Relaxed structures from a DFT study of an O vacancy holding one H in amorphous In-Ga-Zn oxide (In:Ga:Zn = 3:1:2)

They can include metastable forms and reference structures, such as a clean host or a free molecule. Learned potentials proposed many of the starting structures, and made any amorphous part.

A periodic cell (Ga12HIn36O95Zn24, charge +1), relaxed in r2SCAN:
168
Lattice="12.8884 0 0 0 12.8884 0 0 0 12.8884" pbc="T T T"
In 10.527 2.039 0.024
Zn 3.478 1.177 0.164
In 9.178 5.1 0.204
O 9.803 10.321 0.188
In 0.581 12.335 0.168
O 9.091 0.327 0.341
O 10.553 6.905 0.355
O 12.711 9.859 0.437
O 4.376 2.875 0.526
In 6.501 3.037 0.531
O 8.611 2.838 0.791
O 4.815 10.436 1.107
O 0.487 7.195 1.166
O 1.952 1.02 1.277
O 7.98 7.585 1.433
Zn 11.204 10.773 1.409
O 0.286 4.508 1.457
In 6.446 9.122 1.464
Ga 5.688 12.243 1.456
In 0.329 2.411 1.562
O 5.08 7.386 1.608
In 1.426 9.065 1.615
O 7.375 11.365 1.626
Zn 6.535 6.039 1.667
Ga 8.423 1.343 1.923
O 12.36 12.389 1.924
O 6.564 1.119 2.018
In 11.775 6.028 2.021
O 2.142 11.011 2.099
O 11.161 2.225 2.197
O 9.805 5.165 2.231
O 6.082 4.22 2.272
Zn 4.237 3.611 2.426
O 3.014 5.045 2.695
Zn 2.887 1.001 3.013
O 4.576 12.417 2.979
O 2.829 8.487 3.124
In 3.987 10.342 3.129
O 10.51 10.904 3.223
O 9.179 0.34 3.252
Zn 11.109 0.465 3.307
In 9.047 6.974 3.258
O 11.055 7.549 3.293
O 6.043 9.689 3.424
O 1.137 2.462 3.482
In 8.445 11.082 3.455
In 0.754 11.717 3.53
O 8.338 2.931 3.586
In 3.84 6.678 3.623
O 7.104 6.353 3.721
O 0.218 9.671 3.66
O 4.171 2.227 3.845
In 10.309 3.701 3.755
In 1.31 4.58 3.8
O 12.133 4.911 3.958
In 5.77 0.82 4.07
O 8.742 9.006 4.218
In 6.911 4.237 4.28
In 11.047 9.341 4.442
O 2.203 0.057 4.601
O 1.779 6.536 4.726
O 12.399 0.069 4.821
In 6.727 8.324 4.784
O 7.357 12.228 4.814
Zn 8.512 1.375 4.872
O 5.044 4.707 5.037
In 1.551 8.723 4.957
O 9.758 5.632 5.057
Zn 11.567 6.402 5.055
O 10.28 2.099 5.226
O 3.512 10.176 5.203
In 0.972 1.769 5.434
O 4.769 7.444 5.351
O 6.705 1.976 5.565
Zn 3.802 3.331 5.598
O 1.927 3.829 5.731
O 12.038 8.052 5.874
O 1.115 10.688 6.249
In 3.045 11.917 6.221
O 7.271 7.196 6.429
Ga 6.668 11.516 6.382
O 5.162 12.637 6.36
Zn 4.221 8.913 6.528
O 6.408 9.728 6.455
O 10.707 10.463 6.485
Zn 8.828 6.084 6.635
O 7.455 4.572 6.704
In 2.087 5.975 6.719
In 12.333 11.875 6.668
O 12.547 2.757 6.793
In 5.647 5.827 6.754
Ga 10.821 2.154 6.946
O 2.211 8.152 6.9
H 1.548 0.766 7.008
Ga 5.684 1.462 7.037
O 3.979 2.079 7.122
Zn 10.92 8.579 7.37
O 3.828 5.29 7.548
Zn 9.617 11.746 7.494
O 11.033 0.415 7.638
O 7.764 12.073 7.752
O 0.49 5.498 7.956
In 1.03 9.454 8.027
O 9.679 3.037 8.057
Ga 7.902 3.532 8.132
O 9.348 7.638 8.095
In 7.158 8.457 8.059
Ga 0.404 3.687 8.189
O 3.112 11.909 8.337
O 4.616 9.089 8.43
O 6.584 2.234 8.48
In 2.797 1.226 8.68
O 12.784 11.211 8.68
O 6.16 6.65 8.83
O 12.258 8.488 8.864
O 2.018 3.24 9.086
Zn 3.246 4.79 9.338
Ga 3.765 10.461 9.312
Zn 12.687 6.543 9.438
Zn 4.457 7.382 9.435
O 9.989 11.554 9.465
O 12.177 3.077 9.569
O 10.912 5.773 9.64
Zn 8.013 11.347 9.603
O 7.536 9.512 9.701
In 11.462 0.346 9.783
O 0.944 0.756 9.751
O 8.087 4.347 9.779
O 2.785 6.64 9.79
O 2.085 9.754 9.845
Ga 9.771 7.151 9.861
In 10.233 3.806 10.049
O 4.412 1.16 10.081
Ga 5.652 2.534 10.099
In 11.433 10.213 10.088
Zn 1.237 11.721 10.223
O 4.932 4.229 10.426
In 6.718 5.748 10.714
O 10.065 1.6 10.766
O 4.767 10.771 10.809
In 0.76 2.486 10.918
Zn 2.102 8.042 10.919
O 10.568 8.546 10.967
Zn 6.149 9.344 11.024
Zn 5.478 12.64 11.05
O 8.497 6.855 11.158
O 12.249 11.825 11.238
O 0.486 6.896 11.281
O 7.465 12.179 11.268
Zn 8.314 1.061 11.394
O 5.349 7.559 11.39
O 6.719 2.106 11.513
O 2.227 11.979 11.906
O 1.877 3.701 12.048
O 10.611 4.008 12.116
Zn 3.805 4.129 12.069
In 12.1 8.047 12.458
O 7.324 9.668 12.513
Zn 3.568 10.758 12.544
O 12.596 1.543 12.569
In 9.007 8.373 12.6
O 7.075 5.085 12.746
O 3.344 5.864 12.73
O 2.82 8.742 12.674
O 4.876 12.849 12.842
In 1.328 5.574 12.874
Ga 4.185 7.448 12.86
Ga 8.332 11.423 12.855

A periodic cell (Ga12HIn36O95Zn24, charge +1), relaxed in HSE06:
168
Lattice="12.8884 0 0 0 12.8884 0 0 0 12.8884" pbc="T T T"
In 10.543 2.054 0.038
Zn 3.502 1.207 0.192
In 9.206 5.124 0.205
O 9.78 10.292 0.171
In 0.564 12.393 0.161
O 9.127 0.26 0.317
O 10.541 6.91 0.334
O 12.688 9.84 0.433
O 4.415 2.889 0.532
In 6.542 3.042 0.553
O 8.627 2.758 0.839
O 0.483 7.201 1.136
O 4.804 10.433 1.115
O 1.963 1.059 1.299
O 0.271 4.517 1.383
O 7.976 7.597 1.423
Zn 11.188 10.775 1.382
In 6.42 9.106 1.457
Ga 5.668 12.215 1.458
In 0.344 2.443 1.587
Zn 6.536 6.057 1.646
O 5.062 7.385 1.6
In 1.41 9.079 1.589
O 7.374 11.367 1.617
Ga 8.417 1.188 1.841
O 12.355 12.386 1.909
O 6.567 1.09 2.019
In 11.799 6.042 2.006
O 2.133 11.006 2.111
O 11.184 2.232 2.193
O 9.834 5.187 2.213
O 6.091 4.239 2.263
Zn 4.26 3.607 2.439
O 3.045 5.025 2.8
Zn 2.925 0.952 3.025
O 4.573 12.407 2.987
O 2.777 8.508 3.116
In 3.969 10.339 3.134
In 9.058 6.993 3.238
O 10.476 10.906 3.195
O 9.15 0.372 3.296
Zn 11.1 0.493 3.315
O 11.056 7.573 3.255
O 5.993 9.627 3.406
In 8.431 11.061 3.45
O 1.117 2.497 3.516
In 0.742 11.728 3.514
In 3.799 6.741 3.581
O 8.36 3.067 3.672
In 10.329 3.742 3.744
O 7.118 6.384 3.699
O 0.2 9.704 3.676
O 4.207 2.193 3.841
In 1.327 4.587 3.863
O 12.156 4.94 3.924
In 5.808 0.786 4.066
O 8.726 9.002 4.203
In 6.911 4.316 4.257
In 11.038 9.358 4.412
O 2.19 0.045 4.605
O 1.75 6.559 4.737
O 12.4 0.065 4.817
In 6.713 8.306 4.779
O 7.252 12.112 4.753
Zn 8.543 1.506 4.864
O 9.773 5.679 5.039
Zn 11.573 6.436 5.018
In 1.515 8.741 4.963
O 5.11 4.626 5.142
O 10.342 2.141 5.218
O 3.489 10.173 5.2
O 4.754 7.41 5.313
In 0.971 1.759 5.438
O 6.744 1.865 5.598
Zn 3.824 3.259 5.583
O 1.971 3.841 5.762
O 12.018 8.088 5.842
In 3.037 11.907 6.226
O 1.107 10.702 6.269
O 7.254 7.176 6.419
Ga 6.64 11.47 6.365
O 5.146 12.591 6.418
Zn 4.205 8.88 6.504
O 6.386 9.681 6.459
O 10.704 10.49 6.455
Zn 8.826 6.074 6.624
In 2.109 5.994 6.708
In 12.327 11.878 6.66
O 12.576 2.759 6.806
O 7.491 4.575 6.777
In 5.674 5.794 6.789
Ga 10.848 2.169 6.949
O 2.173 8.168 6.893
H 1.563 0.769 6.995
Ga 5.714 1.407 7.069
O 4.021 2.058 7.147
Zn 10.909 8.61 7.343
Zn 9.618 11.766 7.48
O 11.044 0.426 7.637
O 3.839 5.458 7.628
O 7.757 12.039 7.712
O 0.535 5.509 7.961
In 7.164 8.431 8.049
In 1.015 9.474 8.025
O 9.699 3.017 8.077
O 9.344 7.667 8.085
Ga 7.922 3.51 8.174
Ga 0.44 3.699 8.187
O 3.09 11.905 8.342
O 4.562 9.065 8.42
O 6.605 2.212 8.507
In 2.821 1.223 8.689
O 12.759 11.225 8.678
O 6.19 6.647 8.849
O 12.243 8.511 8.838
O 2.045 3.227 9.062
Ga 3.747 10.448 9.302
Zn 3.241 4.782 9.364
Zn 12.663 6.553 9.412
Zn 4.446 7.339 9.393
O 9.979 11.547 9.45
O 12.21 3.145 9.582
O 10.89 5.789 9.624
Zn 7.999 11.334 9.573
O 7.489 9.514 9.674
In 11.443 0.32 9.777
O 0.954 0.772 9.751
O 8.108 4.323 9.817
Ga 9.767 7.176 9.846
O 2.059 9.76 9.836
O 2.823 6.605 9.937
In 10.255 3.817 10.049
O 4.432 1.155 10.086
Ga 5.674 2.524 10.127
In 11.426 10.218 10.076
Zn 1.224 11.734 10.223
O 4.958 4.22 10.448
In 6.737 5.741 10.719
O 10.099 1.591 10.784
O 4.742 10.754 10.801
In 0.761 2.488 10.91
Zn 2.079 8.067 10.921
O 10.57 8.559 10.953
Zn 6.125 9.313 11.012
O 8.489 6.883 11.134
Zn 5.466 12.616 11.06
O 12.232 11.83 11.23
O 0.454 6.92 11.265
O 7.465 12.169 11.251
Zn 8.332 1.045 11.392
O 5.356 7.526 11.413
O 6.743 2.101 11.542
O 2.188 11.969 11.924
O 1.893 3.739 11.967
O 10.581 3.999 12.113
Zn 3.82 4.157 12.094
In 12.078 8.052 12.453
O 7.297 9.653 12.512
Zn 3.553 10.758 12.543
O 12.615 1.574 12.584
In 8.988 8.367 12.588
O 2.814 8.74 12.678
O 7.129 5.076 12.752
In 1.304 5.583 12.807
O 3.322 5.846 12.841
Ga 4.163 7.43 12.848
Ga 8.306 11.379 12.827
O 4.856 12.832 12.851

A periodic cell (Ga12HIn36O95Zn24, charge +1), relaxed in r2SCAN:
168
Lattice="12.8884 0 0 0 12.8884 0 0 0 12.8884" pbc="T T T"
In 10.527 2.049 0.024
In 1.318 5.552 0.002
Zn 3.476 1.198 0.197
In 9.197 5.128 0.194
O 9.793 10.323 0.188
In 0.56 12.315 0.16
O 9.107 0.3 0.328
O 10.562 6.923 0.355
O 4.396 2.89 0.51
In 6.526 3.043 0.532
O 12.708 9.859 0.464
O 8.627 2.816 0.809
O 4.796 10.452 1.128
O 0.498 7.195 1.174
O 1.949 1.014 1.289
O 7.977 7.603 1.423
Zn 11.187 10.78 1.413
Ga 5.657 12.24 1.435
O 0.278 4.506 1.488
In 6.425 9.129 1.471
In 0.323 2.396 1.574
Zn 6.545 6.062 1.644
O 5.073 7.391 1.622
In 1.425 9.066 1.647
O 7.359 11.392 1.62
Ga 8.43 1.275 1.871
O 12.347 12.393 1.922
O 6.569 1.137 1.98
In 11.773 6.061 2.023
O 2.149 11.018 2.11
O 11.153 2.215 2.207
O 9.806 5.196 2.224
O 6.102 4.247 2.258
Zn 4.248 3.656 2.368
O 3.027 5.064 2.727
Zn 2.902 1.003 3.022
O 4.564 12.464 2.971
O 2.829 8.519 3.173
In 3.982 10.38 3.177
O 10.469 10.95 3.224
O 9.127 0.372 3.301
Zn 11.081 0.444 3.32
In 9.05 7.018 3.25
O 11.053 7.592 3.285
O 6.034 9.7 3.427
O 1.139 2.485 3.482
In 8.394 11.089 3.473
In 0.751 11.732 3.522
O 8.36 3.021 3.618
In 3.856 6.708 3.645
O 0.2 9.688 3.646
In 10.337 3.723 3.726
O 7.104 6.427 3.703
O 4.203 2.263 3.811
In 1.288 4.607 3.775
In 5.821 0.867 4.013
O 12.12 4.947 3.967
O 8.734 9.032 4.228
In 6.964 4.347 4.253
In 11.03 9.381 4.438
O 2.193 0.086 4.63
O 1.761 6.549 4.728
O 12.391 0.057 4.826
In 6.716 8.356 4.806
O 7.208 12.173 4.785
Zn 8.562 1.492 4.876
O 5.093 4.847 4.963
In 1.5 8.72 4.977
O 9.741 5.686 5.051
Zn 11.55 6.44 5.055
O 10.352 2.137 5.218
O 3.532 10.244 5.258
In 0.988 1.766 5.426
Zn 3.815 3.518 5.381
O 4.762 7.488 5.38
O 6.774 1.936 5.563
O 1.947 3.852 5.707
O 12.043 8.085 5.865
O 1.067 10.643 6.25
In 2.949 11.912 6.318
O 7.269 7.216 6.439
Ga 6.607 11.519 6.404
H 3.629 1.569 6.514
O 6.389 9.731 6.493
O 10.666 10.466 6.482
Zn 8.835 6.12 6.645
Zn 4.199 8.941 6.558
O 5.125 12.659 6.565
O 7.453 4.591 6.7
In 2.091 5.984 6.717
In 12.3 11.857 6.67
In 5.653 5.858 6.767
O 12.617 2.666 6.859
O 2.211 8.152 6.913
Ga 10.85 2.15 6.955
O 4.156 2.257 6.959
Ga 5.853 1.415 7.069
Zn 10.908 8.587 7.365
O 3.838 5.275 7.528
Zn 9.588 11.767 7.492
O 11.006 0.408 7.643
O 7.737 12.12 7.743
O 9.704 3.058 8.044
O 0.513 5.479 7.962
Ga 7.932 3.577 8.134
O 9.337 7.649 8.1
In 7.137 8.457 8.084
In 1.018 9.432 8.054
Ga 0.448 3.672 8.218
O 6.612 2.277 8.497
O 4.625 9.03 8.472
O 2.971 11.758 8.461
In 2.693 1.106 8.695
O 12.763 11.188 8.684
O 6.171 6.629 8.846
O 12.234 8.463 8.86
O 2.057 3.183 9.1
Zn 3.265 4.743 9.316
Zn 12.678 6.522 9.435
Ga 3.731 10.348 9.389
Zn 4.452 7.325 9.461
O 9.964 11.549 9.463
O 12.204 3.141 9.6
O 10.9 5.778 9.627
Zn 7.987 11.358 9.591
O 7.533 9.52 9.717
In 11.449 0.319 9.8
O 0.833 0.738 9.785
O 8.118 4.366 9.785
O 2.793 6.566 9.824
Ga 9.768 7.155 9.863
O 2.042 9.642 9.901
O 4.428 1.115 9.978
Ga 5.642 2.508 10.108
In 10.248 3.813 10.052
In 11.406 10.197 10.081
Zn 1.22 11.675 10.219
O 4.939 4.208 10.422
In 6.729 5.736 10.724
O 10.064 1.606 10.765
In 0.742 2.478 10.949
O 4.748 10.715 10.859
Zn 2.089 7.963 10.95
O 10.565 8.538 10.976
Zn 6.148 9.312 11.037
Zn 5.434 12.595 11.027
O 8.499 6.859 11.167
O 0.463 6.848 11.295
O 12.221 11.783 11.254
O 7.441 12.181 11.264
Zn 8.311 1.052 11.375
O 5.35 7.528 11.412
O 6.727 2.111 11.512
O 2.204 11.948 11.897
Zn 3.796 4.131 12.047
O 1.877 3.669 12.088
O 10.621 4.015 12.123
In 12.115 8.059 12.458
O 7.312 9.671 12.524
O 12.583 1.53 12.587
In 9.008 8.384 12.599
Zn 3.528 10.727 12.571
O 7.098 5.082 12.745
O 2.81 8.716 12.701
O 3.337 5.844 12.758
Ga 8.311 11.41 12.845
O 4.862 12.87 12.821
Ga 4.176 7.43 12.878

A periodic cell (Ga12HIn36O95Zn24, charge +1), relaxed in HSE06:
168
Lattice="12.8884 0 0 0 12.8884 0 0 0 12.8884" pbc="T T T"
In 10.535 2.026 0.014
In 0.527 12.332 0.126
Zn 3.479 1.188 0.186
In 9.207 5.093 0.211
O 9.77 10.283 0.177
O 9.127 0.251 0.307
O 10.545 6.896 0.332
O 4.412 2.875 0.492
In 6.543 3.026 0.527
O 12.691 9.815 0.464
O 8.63 2.757 0.816
O 4.776 10.428 1.14
O 0.486 7.175 1.17
O 1.948 1.032 1.283
O 7.963 7.588 1.418
Zn 11.171 10.755 1.396
Ga 5.636 12.198 1.416
O 0.269 4.482 1.452
In 6.399 9.101 1.47
In 0.311 2.379 1.604
Zn 6.53 6.067 1.63
O 5.041 7.383 1.622
O 7.351 11.388 1.612
In 1.402 9.057 1.656
Ga 8.419 1.183 1.82
O 12.351 12.36 1.899
O 6.565 1.114 1.958
In 11.77 6.049 2.011
O 2.145 10.982 2.147
O 11.147 2.182 2.194
O 6.096 4.248 2.23
O 9.815 5.188 2.218
Zn 4.244 3.659 2.33
O 3.033 5.039 2.809
Zn 2.919 0.902 2.991
O 4.568 12.438 2.954
In 9.029 7.003 3.246
In 3.964 10.367 3.216
O 10.416 10.959 3.199
O 9.089 0.386 3.317
Zn 11.058 0.405 3.322
O 11.022 7.588 3.254
O 2.751 8.528 3.255
O 6 9.643 3.413
O 1.073 2.479 3.524
In 8.354 11.082 3.476
In 0.73 11.704 3.519
O 0.136 9.682 3.629
O 4.21 2.206 3.724
O 8.363 3.096 3.65
In 10.344 3.705 3.702
O 7.086 6.433 3.701
In 3.784 6.735 3.659
In 1.27 4.57 3.809
O 12.107 4.941 3.932
In 5.835 0.835 3.983
In 6.933 4.368 4.223
O 8.71 9.029 4.212
In 10.972 9.383 4.4
O 2.167 0.052 4.591
O 12.38 0.014 4.823
O 1.712 6.497 4.758
In 6.693 8.352 4.822
O 7.135 12.133 4.763
Zn 8.547 1.559 4.865
O 5.111 4.745 5.045
O 9.719 5.726 5.044
Zn 11.518 6.432 5.018
In 1.304 8.622 5.001
O 10.348 2.156 5.223
Zn 3.81 3.353 5.259
O 3.702 10.369 5.306
O 4.734 7.434 5.385
In 1.039 1.73 5.463
O 6.737 1.926 5.531
O 1.989 3.826 5.703
O 12.047 8.083 5.805
O 1.093 10.596 6.22
In 2.973 11.978 6.317
O 7.232 7.207 6.444
O 10.691 10.452 6.442
Ga 6.567 11.542 6.421
Zn 4.142 8.929 6.519
O 6.422 9.74 6.491
O 5.124 12.738 6.63
In 2.153 5.926 6.72
Zn 8.818 6.124 6.654
In 12.331 11.822 6.651
O 7.481 4.596 6.776
In 5.667 5.814 6.789
Ga 10.871 2.135 6.949
O 12.632 2.667 6.852
O 2.192 8.115 6.88
Ga 5.814 1.507 7.07
O 4.212 2.488 7.102
Zn 10.933 8.596 7.339
H 4.185 3.401 7.476
Zn 9.613 11.75 7.467
O 11.037 0.388 7.624
O 3.869 5.162 7.588
O 7.767 12.077 7.72
O 0.562 5.474 7.959
In 1.066 9.441 8.046
O 9.741 3.034 8.066
O 9.35 7.667 8.076
In 7.112 8.461 8.069
Ga 7.974 3.557 8.176
Ga 0.453 3.671 8.214
O 4.609 9.009 8.442
In 2.694 1.144 8.528
O 6.665 2.257 8.521
O 2.951 11.725 8.46
O 12.785 11.174 8.657
O 12.265 8.47 8.818
O 6.176 6.617 8.855
O 2.065 3.176 9.07
Zn 3.213 4.76 9.416
Zn 12.672 6.524 9.41
Ga 3.739 10.332 9.368
O 9.995 11.513 9.435
Zn 4.476 7.333 9.486
O 12.236 3.194 9.623
O 10.893 5.792 9.619
Zn 8.011 11.334 9.569
O 0.822 0.755 9.737
O 7.503 9.51 9.7
In 11.454 0.289 9.777
O 8.16 4.351 9.82
Ga 9.768 7.178 9.84
O 4.419 1.113 9.914
O 2.812 6.584 9.851
O 2.053 9.627 9.892
Ga 5.644 2.485 10.108
In 10.281 3.821 10.057
In 11.446 10.183 10.058
Zn 1.268 11.719 10.172
O 4.956 4.192 10.437
In 6.76 5.721 10.714
O 10.094 1.574 10.767
O 4.735 10.7 10.847
In 0.76 2.451 10.927
Zn 2.067 7.974 10.962
O 10.591 8.54 10.958
Zn 6.145 9.303 11.04
Zn 5.41 12.589 10.998
O 8.48 6.905 11.123
O 12.234 11.773 11.224
O 7.447 12.155 11.246
O 0.451 6.848 11.293
Zn 8.319 1.026 11.358
O 5.337 7.517 11.429
O 6.726 2.084 11.516
O 2.178 11.944 11.907
O 1.885 3.711 11.982
O 10.601 3.986 12.125
Zn 3.81 4.142 12.066
In 12.096 8.036 12.459
O 7.294 9.644 12.54
O 12.598 1.54 12.589
In 8.993 8.358 12.593
Zn 3.515 10.716 12.565
O 7.134 5.066 12.733
O 2.789 8.704 12.72
O 3.308 5.833 12.805
Ga 8.295 11.371 12.827
O 4.846 12.837 12.804
In 1.29 5.535 12.858
Ga 4.15 7.418 12.879

A periodic cell (Ga12HIn36O95Zn24, charge +1), relaxed in r2SCAN:
168
Lattice="12.8884 0 0 0 12.8884 0 0 0 12.8884" pbc="T T T"
In 10.535 2.076 0.048
O 3.365 5.805 0.013
Ga 4.173 7.411 0.004
In 0.538 12.277 0.103
Zn 3.486 1.246 0.193
In 9.193 5.167 0.189
O 9.785 10.317 0.2
O 9.127 0.282 0.323
O 10.563 6.942 0.368
O 12.716 9.874 0.438
O 4.404 2.903 0.546
In 6.532 3.062 0.573
O 8.633 2.792 0.827
O 4.776 10.45 1.124
O 0.51 7.199 1.164
O 1.954 1.001 1.277
O 7.966 7.597 1.435
Zn 11.183 10.781 1.411
Ga 5.636 12.246 1.411
O 0.29 4.495 1.463
In 6.406 9.123 1.458
In 0.346 2.381 1.561
In 1.437 9.082 1.621
O 7.345 11.418 1.607
Zn 6.533 6.062 1.684
O 5.046 7.397 1.674
Ga 8.415 1.232 1.853
O 12.35 12.392 1.891
O 6.552 1.134 1.973
In 11.792 6.055 2.012
O 2.147 11.036 2.09
O 11.18 2.2 2.198
O 9.828 5.196 2.215
O 6.095 4.244 2.302
Zn 4.25 3.643 2.421
O 3.04 5.053 2.771
Zn 2.919 0.966 3.005
O 4.554 12.471 2.953
O 2.78 8.566 3.217
In 3.984 10.395 3.189
O 10.427 10.975 3.209
O 9.108 0.384 3.315
Zn 11.066 0.408 3.294
In 9.05 6.991 3.261
O 11.057 7.583 3.277
O 6.063 9.713 3.416
O 1.134 2.484 3.489
In 8.344 11.072 3.474
In 0.75 11.737 3.509
O 8.391 3.064 3.63
In 3.828 6.751 3.594
O 0.144 9.711 3.596
In 10.359 3.724 3.715
O 7.104 6.4 3.725
O 4.194 2.227 3.835
In 1.304 4.584 3.789
In 5.82 0.841 4.035
O 12.133 4.934 3.963
O 8.735 9.018 4.228
In 6.942 4.312 4.298
In 10.987 9.385 4.405
O 2.177 0.09 4.624
O 1.698 6.54 4.691
O 12.379 0.056 4.819
In 6.704 8.338 4.798
O 7.173 12.159 4.791
Zn 8.594 1.535 4.871
Zn 11.567 6.445 5.035
In 1.361 8.684 4.955
O 5.078 4.736 5.073
O 9.758 5.724 5.066
O 10.393 2.164 5.243
O 4.75 7.464 5.329
O 3.654 10.362 5.277
In 1.007 1.75 5.421
O 6.803 1.964 5.53
Zn 3.841 3.316 5.504
O 1.96 3.844 5.758
O 12.081 8.101 5.829
O 1.077 10.65 6.195
In 2.969 11.973 6.338
O 7.241 7.206 6.441
Ga 6.553 11.533 6.418
Zn 4.182 8.941 6.486
O 6.372 9.733 6.475
O 10.669 10.432 6.451
In 12.281 11.829 6.642
O 5.134 12.751 6.587
O 7.51 4.583 6.745
In 2.121 5.986 6.652
Zn 8.838 6.145 6.66
In 5.68 5.797 6.784
O 2.214 8.164 6.843
Ga 10.867 2.107 6.982
O 12.694 2.485 7.005
Ga 5.877 1.538 7.071
O 4.356 2.529 7.212
Zn 10.922 8.56 7.341
Zn 9.55 11.676 7.457
O 10.949 0.348 7.651
O 3.836 5.598 7.691
O 7.727 12.038 7.756
O 0.544 5.525 7.921
In 1.052 9.43 8.012
O 9.79 3.084 8.077
O 9.328 7.685 8.083
In 7.076 8.463 8.076
Ga 8.005 3.572 8.175
Ga 0.483 3.731 8.193
In 3.068 1.311 8.356
O 4.612 8.968 8.424
O 2.935 11.724 8.498
O 6.814 2.178 8.55
O 12.806 11.17 8.645
H 0.513 1.109 8.744
O 12.26 8.456 8.822
O 6.191 6.617 8.865
O 2.059 3.136 9.102
Zn 4.354 7.201 9.254
Zn 3.276 4.683 9.35
Zn 12.668 6.514 9.43
Ga 3.744 10.293 9.366
O 9.938 11.421 9.441
O 12.271 3.388 9.645
O 10.874 5.834 9.597
Zn 7.946 11.306 9.601
O 0.478 0.801 9.667
O 7.511 9.467 9.738
O 8.137 4.376 9.827
In 11.203 0.221 9.864
O 4.524 1.118 9.919
Ga 9.734 7.198 9.854
O 2.063 9.566 9.866
Zn 1.307 11.741 10.04
Ga 5.739 2.512 10.082
In 10.269 3.878 10.078
O 2.856 6.45 10.07
In 11.481 10.15 10.054
O 4.976 4.186 10.421
O 10.025 1.653 10.79
In 6.711 5.763 10.753
O 4.755 10.694 10.834
In 0.722 2.549 10.937
Zn 2.095 7.955 10.973
O 10.571 8.545 10.973
Zn 6.121 9.25 11.05
Zn 5.434 12.592 10.994
O 8.512 6.853 11.195
O 12.196 11.774 11.219
O 0.449 6.839 11.291
O 7.447 12.184 11.26
Zn 8.281 1.073 11.429
O 5.393 7.489 11.495
O 6.706 2.112 11.569
O 2.16 11.978 11.78
O 1.931 3.652 12.081
O 10.632 4.04 12.149
Zn 3.85 4.156 12.06
O 12.598 1.538 12.539
In 12.114 8.058 12.457
O 7.305 9.673 12.524
Zn 3.532 10.788 12.532
In 9.004 8.389 12.612
O 2.818 8.72 12.712
O 7.097 5.088 12.78
Ga 8.303 11.399 12.839
O 4.793 12.824 12.789
In 1.338 5.547 12.869
